Relaxed point defects in HfInAu (F-43m)

Each is one defect in a periodic cell, named by the atoms that it adds and removes. Nearby atoms may have rearranged, and its site needn't be the most stable one. Unless it was free, the lattice is the bulk crystal's, which may come from another functional.

One interstitial H atom (Au16HHf16In16), relaxed in PBEsol with the lattice free:
49
Lattice="6.3877 -6.3939 -6.3939 6.3877 6.3939 6.3939 6.3877 -6.4043 6.4043" pbc="T T T"
In 6.405 -6.392 -3.208
Au 8 -7.995 -1.604
Au 4.804 -4.795 -1.611
Hf 9.594 -9.597 -0.008
Hf 6.404 -6.395 -0.02
In 9.6 -6.4 -0.009
In 12.783 -3.253 0.048
Hf 3.227 -3.21 0.005
In 6.404 -3.196 -0.01
Hf 9.595 -3.191 -0.014
Au 11.192 -8.001 1.595
Au 8.017 -4.784 1.578
Au 4.804 -1.594 1.59
Au 11.195 -1.603 1.596
In 6.395 -6.342 3.137
In 9.595 -9.613 3.181
Hf 12.788 -9.595 3.199
Hf 9.614 -6.385 3.18
In 12.791 -6.4 3.194
In 3.213 -3.195 3.194
Hf 6.404 -3.186 3.19
In 9.6 -3.197 3.195
Hf 12.792 -3.201 3.205
Hf 3.207 0.002 3.192
In 6.405 0.002 3.187
Hf 9.594 -0.004 3.187
Au 8.042 -8 4.795
Au 14.387 -8 4.795
Au 4.808 -4.795 4.787
Au 11.192 -4.8 4.796
Au 8 -1.601 4.789
Au 4.808 1.593 4.791
Hf 6.381 -6.399 6.395
In 9.595 -6.386 6.408
Hf 12.788 -6.405 6.39
In 15.986 -6.401 6.394
In 6.405 -3.204 6.392
Hf 9.594 -3.198 6.392
In 12.793 -3.203 6.392
Hf 6.404 -0.016 6.389
In 9.6 -0.005 6.384
Au 7.994 -4.804 7.991
Au 14.381 -4.802 7.992
Au 11.195 -1.599 7.983
Au 8.017 1.582 8
In 9.598 -3.205 9.59
Hf 12.769 -3.207 9.588
Hf 9.595 -0.01 9.593
H 12.554 -1.606 11.188
